Relaxed structures from a DFT study of Si on Zr's site in ZrN (Fm-3m)

They can include metastable forms and reference structures, such as a clean host or a free molecule. Learned potentials proposed many of the starting structures, and made any amorphous part.

A periodic cell (N64SiZr63), relaxed in PBEsol:
128
Lattice="0 9.1045 9.1045 9.1045 0 9.1045 9.1045 9.1045 0" pbc="T T T"
N 9.102 9.106 2.027
N 2.271 2.275 2.273
N 4.55 4.554 2.272
N 6.829 6.833 2.273
Zr 9.101 6.835 2.269
Zr 6.833 9.105 2.272
Zr 11.372 9.105 2.272
Zr 6.834 6.839 4.54
Zr 11.371 6.839 4.54
Zr 6.834 11.373 4.54
Zr 11.371 11.373 4.54
Zr 4.549 0.003 4.552
N 4.55 2.274 4.552
Zr -0.001 4.553 4.552
N 2.271 4.554 4.552
Zr 4.548 4.553 4.553
N 6.83 4.554 4.552
Zr 9.104 4.552 4.553
N 4.55 6.833 4.552
N 9.102 6.834 4.557
N 6.83 9.106 4.557
Zr 9.104 9.107 4.569
N 11.375 9.106 4.557
N 9.102 11.378 4.557
Zr 6.833 0 6.832
N 6.829 2.275 6.83
Zr 9.101 2.272 6.835
Zr 6.837 4.544 6.835
Zr 11.368 4.544 6.835
N 4.55 4.554 6.831
N 9.102 4.559 6.832
N 2.271 6.833 6.83
Zr 4.541 6.838 6.839
N 6.813 6.817 6.815
Zr 9.1 6.832 6.832
N 11.391 6.817 6.815
Zr 13.668 6.838 6.839
N 4.555 9.106 6.832
Zr 6.831 9.105 6.828
N 9.103 9.106 6.815
Zr 11.374 9.105 6.828
N 13.649 9.106 6.832
Zr 4.541 11.374 6.839
N 6.813 11.395 6.815
Zr 9.1 11.379 6.832
N 11.391 11.395 6.815
Zr 13.667 11.374 6.838
Zr 6.836 13.671 6.835
N 9.102 13.653 6.832
Zr 11.368 13.67 6.835
N 9.103 2.027 9.104
Zr 11.374 2.272 9.105
Zr 4.549 4.553 9.103
N 6.83 4.559 9.104
Zr 9.104 4.569 9.103
N 11.375 4.559 9.104
Zr 13.653 4.553 9.103
Zr 2.27 6.836 9.105
N 4.555 6.834 9.104
Zr 6.827 6.833 9.105
N 9.103 6.817 9.104
Zr 11.377 6.833 9.105
N 13.649 6.834 9.104
Zr 15.935 6.836 9.105
N 2.024 9.106 9.104
Zr 4.565 9.107 9.103
N 6.812 9.106 9.104
Zr 9.104 9.107 9.102
N 11.392 9.106 9.104
Zr 13.636 9.107 9.103
N 16.18 9.106 9.104
Si 18.207 9.105 9.105
N 4.555 11.378 9.104
Zr 6.828 11.379 9.105
N 9.103 11.395 9.104
Zr 11.377 11.379 9.105
N 13.649 11.378 9.104
Zr 15.935 11.376 9.105
Zr 9.104 13.64 9.103
N 6.83 13.653 9.104
N 11.375 13.653 9.104
N 9.103 16.184 9.104
Zr 9.101 2.273 11.373
Zr 6.837 4.544 11.373
Zr 11.368 4.544 11.373
N 9.102 4.559 11.376
Zr 4.541 6.839 11.369
N 6.814 6.817 11.393
Zr 9.1 6.832 11.376
N 11.391 6.817 11.393
Zr 13.667 6.839 11.369
N 4.555 9.106 11.376
Zr 6.83 9.105 11.38
N 9.103 9.106 11.393
Zr 11.375 9.105 11.38
N 13.649 9.106 11.376
Zr 4.541 11.373 11.369
N 6.814 11.395 11.393
Zr 9.1 11.38 11.376
N 11.391 11.395 11.393
Zr 13.667 11.373 11.369
N 15.934 11.379 11.377
Zr 6.837 13.67 11.373
N 9.102 13.653 11.376
Zr 11.368 13.67 11.373
N 13.654 13.658 11.376
N 11.376 15.937 11.377
Zr 9.104 9.107 13.641
Zr 6.834 6.839 13.666
N 9.102 6.834 13.651
Zr 11.371 6.839 13.666
N 6.83 9.106 13.651
N 11.374 9.106 13.651
Zr 13.653 9.107 13.657
Zr 6.834 11.373 13.666
N 9.102 11.378 13.651
Zr 11.371 11.373 13.666
N 13.655 11.379 13.656
N 11.375 13.658 13.656
Zr 13.653 13.657 13.657
N 15.934 13.658 13.656
N 13.654 15.938 13.656
Zr 11.371 9.105 15.936
N 11.376 11.379 15.935
N 13.655 13.658 15.936
N 15.934 15.937 15.935
Zr 18.205 15.94 15.939
N 9.103 9.106 16.182
